Relaxed surfaces of Gd17Bi7O36 (P3m1)

Miller indices refer to the conventional cell with roughly a = 7.5 Å, c = 17.8 Å. A slab's termination, or an adsorbate's site, needn't be the most stable one. Unless it was free, the lattice is the bulk crystal's, which may come from another functional.

A (0001) slab (7 Bi, 17 Gd and 36 O atoms, net moment 7 μB), relaxed in r2SCAN with the first 28 atoms held:
60
Lattice="7.522 0 0 -3.761 6.5142 0 0 0 31.6423" pbc="T T F"
O 0 4.343 12.012
O 1.875 1.083 12.086
O 5.647 1.083 12.086
O 3.761 4.349 12.086
O 0 2.177 13.766
O 3.761 2.171 13.822
O -1.876 5.426 13.766
O 1.876 5.426 13.766
Gd 1.871 1.08 14.397
Gd 5.651 1.08 14.397
Gd 0 4.343 14.378
Gd 3.761 4.354 14.397
O 0 0 15.812
O -1.851 3.274 15.853
O 1.851 3.274 15.853
O 0 6.48 15.853
Gd 0 2.18 17.297
Gd 3.761 2.171 17.266
Gd -1.873 5.424 17.297
Gd 1.873 5.424 17.297
O 1.866 1.077 17.89
O 5.656 1.077 17.89
O 0 4.343 17.947
O 3.761 4.36 17.89
O 3.761 2.171 19.517
O 0 2.199 19.657
O -1.856 5.415 19.657
O 1.856 5.415 19.657
O 4.085 2.359 7.435
O 1.752 5.354 7.62
O -0.094 2.326 7.726
O -1.794 5.269 7.726
Bi 5.651 1.271 8.369
Bi 3.926 4.258 8.369
Bi 0.102 4.402 8.487
Bi 1.872 1.081 8.568
O 5.372 3.102 9.944
O 0.348 0.201 9.972
O 3.514 0.209 10.012
O 1.938 2.939 10.012
Gd 0.043 2.146 11.425
Gd 3.741 2.16 11.435
Gd -1.881 5.479 11.425
Gd 1.884 5.43 11.494
Gd 1.957 1.13 20.23
Gd 5.612 1.094 20.249
Gd 0.003 4.345 20.235
Gd 3.754 4.313 20.249
O 3.821 0.31 21.68
O 5.444 3.143 21.68
O 2.179 3.154 21.68
O 3.448 6.333 21.735
Gd 3.754 2.167 23.148
Bi 2.104 5.558 23.236
Bi -0.017 2.223 23.254
Bi -1.845 5.388 23.254
O 1.867 1.078 23.952
O 5.77 1.111 23.979
O 3.848 4.442 23.979
O -0.355 4.138 24.174

A (11-20) slab (21 Bi, 51 Gd and 108 O atoms, net moment 21 μB), relaxed in r2SCAN with the first 90 atoms held:
180
Lattice="13.0285 0 0 0 17.8379 0 0 0 26.735" pbc="T T F"
O 9.644 5.845 11.266
Bi 11.966 7.374 11.447
O 9.715 11.995 11.39
O 3.274 0.013 11.457
O 9.789 0.013 11.517
Gd 5.424 1.457 11.479
Gd 11.938 1.457 11.495
O 1.077 2.05 11.472
O 7.592 2.05 11.502
O 5.415 3.817 11.463
O 11.929 3.817 11.511
Gd 1.1 4.396 11.512
Gd 7.614 4.396 11.462
Bi 5.452 7.374 11.527
O 1.067 8.109 11.455
O 7.581 8.109 11.519
O 5.41 9.688 11.456
O 11.925 9.688 11.518
Bi 1.106 10.495 11.523
Bi 7.621 10.495 11.451
Gd 5.438 13.443 11.503
Gd 11.952 13.443 11.471
O 1.083 14.083 11.482
O 7.597 14.083 11.492
O 5.426 15.764 11.482
O 11.94 15.764 11.492
Gd 1.08 16.394 11.477
Gd 7.594 16.394 11.497
O 3.201 11.995 11.584
O 3.13 5.845 11.708
O 12.994 0.013 13.367
Gd 2.171 1.426 13.367
Gd 8.695 1.457 13.367
O 4.36 2.05 13.367
O 10.857 2.107 13.367
O 2.171 3.677 13.367
O 8.713 3.817 13.367
Gd 4.314 4.396 13.367
Gd 10.857 4.395 13.367
O 0.255 5.845 13.367
O 6.514 5.861 13.367
Gd 2.171 7.265 13.367
Bi 8.639 7.374 13.367
O 4.38 8.109 13.367
O 10.857 8.112 13.367
O 2.171 9.698 13.367
O 8.722 9.688 13.367
Bi 10.857 10.406 13.367
Bi 4.301 10.495 13.367
O 0.112 11.995 13.367
O 6.514 12.081 13.367
Gd 8.667 13.443 13.367
Gd 2.171 13.458 13.367
O 10.857 14.01 13.367
O 4.349 14.083 13.367
O 2.171 15.82 13.367
O 8.691 15.764 13.367
Gd 4.354 16.394 13.367
Gd 10.857 16.376 13.367
O 6.514 17.81 13.367
O 3.13 5.845 15.027
O 9.789 0.013 15.218
Gd 11.938 1.457 15.24
O 7.592 2.05 15.233
O 11.929 3.817 15.224
Gd 1.1 4.396 15.223
Bi 5.452 7.374 15.208
O 7.581 8.109 15.216
O 11.925 9.688 15.217
Bi 1.106 10.495 15.212
O 3.201 11.995 15.151
Gd 5.438 13.443 15.232
O 7.597 14.083 15.243
O 11.94 15.764 15.243
Gd 7.594 16.394 15.238
O 3.274 0.013 15.278
Gd 5.424 1.457 15.256
O 1.077 2.05 15.263
O 5.415 3.817 15.272
Gd 7.614 4.396 15.273
Bi 11.966 7.374 15.288
O 1.067 8.109 15.28
O 5.41 9.688 15.279
Bi 7.621 10.495 15.284
O 9.715 11.995 15.345
Gd 11.952 13.443 15.264
O 1.083 14.083 15.253
O 5.426 15.764 15.253
Gd 1.08 16.394 15.258
O 9.644 5.845 15.469
O 11.772 9.757 7.569
O 1.122 14.213 7.715
O 7.548 2.056 7.782
O 5.387 3.775 7.818
Bi 0.722 10.343 7.765
Gd 11.962 13.614 7.84
O 11.942 15.846 7.758
Bi 11.847 7.2 7.852
O 0.835 8.129 7.921
Gd 5.432 1.503 7.965
Gd 7.555 4.356 7.962
Gd 1.078 16.446 7.954
O 3.208 0.021 8.108
O 9.522 5.739 8.138
O 9.973 12.323 8.095
O 0.117 12.001 9.228
Bi 10.508 10.535 9.311
O 12.534 5.86 9.371
O 10.892 8.03 9.532
O 8.558 9.606 9.48
O 2.029 9.808 9.504
Gd 8.648 1.417 9.63
O 10.812 1.997 9.6
O 2.175 3.789 9.627
Gd 10.759 4.332 9.637
Gd 4.291 4.398 9.641
O 6.853 5.767 9.643
Gd 8.688 7.257 9.645
Bi 2.213 7.601 9.563
O 4.304 8.303 9.584
Gd 2.191 13.528 9.57
O 4.306 14.087 9.588
O 8.775 15.805 9.612
Gd 10.911 16.45 9.648
O 6.208 0.121 9.673
Gd 2.197 1.491 9.668
O 4.315 2.17 9.688
O 8.64 3.613 9.674
Bi 4.565 10.56 9.699
Gd 8.812 13.524 9.656
O 10.971 14.178 9.683
O 2.172 15.731 9.675
Gd 4.313 16.384 9.674
O 0.25 17.723 9.701
O 6.328 11.808 10.035
O 6.327 11.807 16.699
O 4.315 2.17 17.047
Bi 4.564 10.558 17.036
O 0.249 17.724 17.034
O 6.207 0.121 17.063
Gd 8.647 1.417 17.106
Gd 2.198 1.491 17.067
O 10.811 1.997 17.134
O 8.64 3.613 17.061
O 2.176 3.789 17.107
Gd 10.759 4.331 17.097
Gd 4.29 4.399 17.093
O 6.853 5.766 17.093
Gd 8.687 7.257 17.091
O 4.304 8.301 17.149
Gd 8.812 13.524 17.079
O 4.306 14.088 17.146
O 10.97 14.178 17.051
O 2.172 15.732 17.06
O 8.774 15.806 17.123
Gd 4.313 16.384 17.061
Gd 10.911 16.45 17.087
Bi 2.211 7.6 17.172
O 10.892 8.03 17.203
O 2.029 9.807 17.231
Gd 2.191 13.529 17.165
O 8.557 9.605 17.254
O 12.536 5.861 17.363
Bi 10.507 10.535 17.424
O 0.117 12.001 17.506
O 3.209 0.022 18.627
O 9.522 5.74 18.597
O 9.973 12.323 18.639
Gd 5.43 1.502 18.77
Gd 7.554 4.356 18.772
O 0.833 8.13 18.813
Gd 1.078 16.447 18.781
O 5.387 3.775 18.917
Bi 11.846 7.199 18.883
Gd 11.961 13.614 18.894
O 7.547 2.055 18.953
Bi 0.721 10.343 18.97
O 1.121 14.213 19.02
O 11.942 15.847 18.976
O 11.771 9.757 19.166

A (01-12) slab (14 Bi, 34 Gd and 72 O atoms, net moment 14 μB), relaxed in r2SCAN with the first 44 atoms held:
120
Lattice="7.522 0 0 0 22.0892 0 0 0 26.0155" pbc="T T F"
O 1.885 21.057 11.156
O 5.637 21.057 11.156
O 3.761 11.65 11.255
O 0 11.674 11.283
Gd 0 0.109 11.649
Gd 3.761 0.1 11.669
O 1.91 1.921 11.662
O 5.612 1.921 11.662
Gd 0 3.713 11.72
Gd 3.761 3.732 11.694
O 0 14.206 12.078
O 3.761 14.235 12.101
O 1.895 4.862 12.235
O 5.627 4.862 12.235
O 3.761 17.305 12.409
O 0 17.44 12.449
Bi 1.916 15.507 12.491
Bi 5.606 15.507 12.491
Gd 1.864 19.175 12.515
Gd 5.658 19.175 12.515
O 1.856 7.573 12.951
O 5.666 7.573 12.951
O 0 20.334 13.017
O 3.761 20.278 13.065
Gd 0 8.672 13.475
Gd 3.761 8.69 13.498
Gd 3.761 12.271 13.536
Bi 0 12.386 13.509
O 2.101 10.559 13.6
O 5.421 10.559 13.6
O 0 0.932 13.751
O 3.761 0.883 13.779
O 1.849 13.603 13.93
O 5.673 13.603 13.93
Gd 1.89 2.039 14.293
Gd 5.632 2.039 14.293
O 3.761 3.819 14.331
O 0 3.873 14.334
Gd 1.873 5.661 14.335
Gd 5.649 5.661 14.335
O 0 6.825 14.825
O 3.761 6.768 14.845
O 1.912 16.159 14.752
O 5.61 16.159 14.752
O 1.885 3.58 7.755
O 5.637 3.58 7.755
Gd 3.761 4.646 8.226
Gd 0 4.741 8.288
Bi 3.761 8.418 8.328
O 1.607 6.68 8.407
O 5.915 6.68 8.407
Gd 0 8.305 8.423
O 1.968 9.665 8.557
O 5.554 9.665 8.557
O 0 19.107 8.615
O 3.761 19.105 8.588
Gd 1.887 20.236 9.077
Gd 5.635 20.236 9.077
O 0 0.131 9.182
O 3.761 0.126 9.182
Gd 1.875 1.797 9.162
Gd 5.647 1.797 9.162
O 3.761 2.921 9.628
O 1.873 12.45 9.581
O 5.649 12.45 9.581
O 0 2.915 9.659
Bi 0 13.606 9.95
Bi 3.761 13.575 9.961
Gd 0 17.322 10.034
Gd 3.761 17.304 9.998
O 1.876 15.684 10.132
O 5.646 15.684 10.132
O 3.761 5.528 10.261
O 0 5.488 10.396
O 3.761 8.312 10.448
O 1.893 18.467 10.472
O 5.629 18.467 10.472
O 0 8.376 10.585
Bi 1.882 10.541 10.606
Bi 5.64 10.541 10.606
Gd 1.869 6.681 10.814
Gd 5.653 6.681 10.814
Gd 0 21.187 15.201
Gd 3.761 21.168 15.213
Bi 0 17.29 15.41
Bi 3.761 17.29 15.439
O 0 9.43 15.499
O 3.761 9.346 15.57
O 1.864 19.546 15.587
O 5.658 19.546 15.587
O 1.877 0.27 15.675
O 5.645 0.27 15.675
O 3.761 12.136 15.827
O 0 12.191 15.901
Gd 1.896 10.547 16.005
Gd 5.626 10.547 16.005
Bi 1.877 14.237 16.059
Bi 5.645 14.237 16.059
O 1.878 2.853 16.356
O 5.644 2.853 16.356
O 0 15.38 16.426
O 3.761 15.392 16.474
Gd 0 3.98 16.843
Gd 3.761 3.972 16.826
O 1.866 5.642 16.809
O 5.656 5.642 16.809
Gd 0 7.632 16.912
Gd 3.761 7.604 16.933
O 1.871 8.744 17.407
O 5.651 8.744 17.407
O 0 18.198 17.407
O 3.761 18.224 17.43
O 0 21.225 17.576
O 3.761 21.226 17.582
Gd 1.88 1.085 17.743
Gd 5.642 1.085 17.743
Bi 1.873 19.521 17.713
Bi 5.649 19.521 17.713
O 0 2.197 18.246
O 3.761 2.201 18.237

A (01-11) slab (14 Bi, 34 Gd and 72 O atoms, net moment 14 μB), relaxed in r2SCAN with the first 44 atoms held:
120
Lattice="7.522 0 0 -3.761 18.9902 0 0 0 27.6194" pbc="T T F"
Gd -1.897 15.231 11.74
Gd 1.897 15.231 11.74
Gd 3.761 18.375 11.746
Gd 0 18.362 11.763
O 0 4.943 12.04
O 3.761 5.066 11.965
O 1.91 1.123 12.261
O 5.612 1.123 12.261
O 3.761 16.206 12.543
O 0 16.139 12.574
Gd 0 2.829 12.812
Gd 3.761 2.855 12.793
Gd 1.856 5.986 12.799
Gd 5.666 5.986 12.799
O 0 7.638 13.096
O -1.849 11.713 13.054
O 1.849 11.713 13.054
O 3.761 7.74 13.33
O 1.895 3.79 13.625
O 5.627 3.79 13.625
Bi 1.921 9.526 13.809
Bi 5.601 9.526 13.809
Bi 0 12.754 13.81
Bi 3.761 12.852 13.819
O 0 18.53 14.007
O 3.761 18.585 13.993
O -1.978 14.639 14.338
O 1.978 14.639 14.338
O 0 10.599 14.597
O 3.761 10.584 14.564
Gd 1.89 0.508 14.821
Gd 5.632 0.508 14.821
Gd 0 16.358 14.826
Gd 3.761 16.365 14.803
O 1.856 6.197 15.064
O 5.666 6.197 15.064
O 3.761 2.208 15.35
O 0 2.258 15.368
O -1.875 17.327 15.611
O 1.875 17.327 15.611
Gd 1.873 3.977 15.865
Gd 5.649 3.977 15.865
Gd 0 7.108 15.872
Gd 3.761 7.119 15.899
Bi 0.083 11.004 7.779
O 3.61 16.267 7.812
Bi 1.754 7.068 8.03
O -0.162 16.373 8.016
O -1.5 12.468 8.283
O 1.489 12.506 8.318
O 3.7 6.966 8.587
O 1.184 8.953 8.56
Gd 3.565 14.18 8.636
Gd -2.095 17.217 8.718
Gd 1.753 17.261 8.709
Gd -0.131 14.249 8.881
O 5.641 3.796 8.971
O 1.9 3.87 8.985
O 0.068 0.053 9.368
O 3.834 0.165 9.401
O -2.168 15.063 9.53
O 1.842 15.161 9.478
Gd 3.834 4.818 9.686
Gd 1.93 1.734 9.83
Gd 5.617 1.699 9.849
Gd -0.03 4.698 9.814
O -0.327 10.499 9.776
O 3.792 10.529 9.879
O 1.358 6.584 10.107
O 0.02 2.607 10.618
O 3.776 2.684 10.611
O 5.795 6.812 10.57
Bi -1.977 11.66 10.569
Bi 3.922 8.342 10.68
Bi 2.007 11.573 10.658
Gd -0.008 8.379 10.76
O 3.402 13.382 10.916
O -1.872 17.38 10.938
O 1.879 17.419 10.935
O -0.086 13.743 11.091
O 1.883 9.398 11.629
O 5.589 9.494 11.578
O 3.668 12.811 16.017
O -0.082 12.768 16.089
O 5.402 8.794 16.565
O 3.76 4.905 16.662
O 0 4.983 16.673
O 2.161 8.846 16.665
Bi -1.739 14.101 16.775
Gd 3.739 10.56 16.915
Bi -0.013 10.721 16.944
O 1.872 0.725 16.999
O 5.651 0.711 16.996
O -0.333 15.688 17.106
Bi 2.125 13.667 17.291
O 4.036 15.828 17.491
O 1.809 11.586 17.706
Gd -0.023 1.615 17.806
Gd 3.788 1.645 17.761
Gd -1.838 17.622 17.818
O -1.862 11.674 17.898
Gd 1.843 17.55 17.937
O 3.719 7.108 18.146
O 0.099 7.304 18.081
O 5.63 3.225 18.218
O 1.847 3.304 18.248
O 0.004 18.581 18.624
O 3.765 18.514 18.659
Gd 5.647 8.026 18.834
Gd 3.765 5.025 18.904
Gd 0.075 5.09 18.896
Gd 1.984 8.131 18.917
O 3.572 13.387 18.946
O 3.915 9.722 19.22
O 1.892 15.785 19.401
Bi 3.814 15.331 19.609
O 5.686 5.925 19.654
O -0.712 9.763 19.716
O 1.9 6.043 19.752
Bi 5.301 11.175 19.902
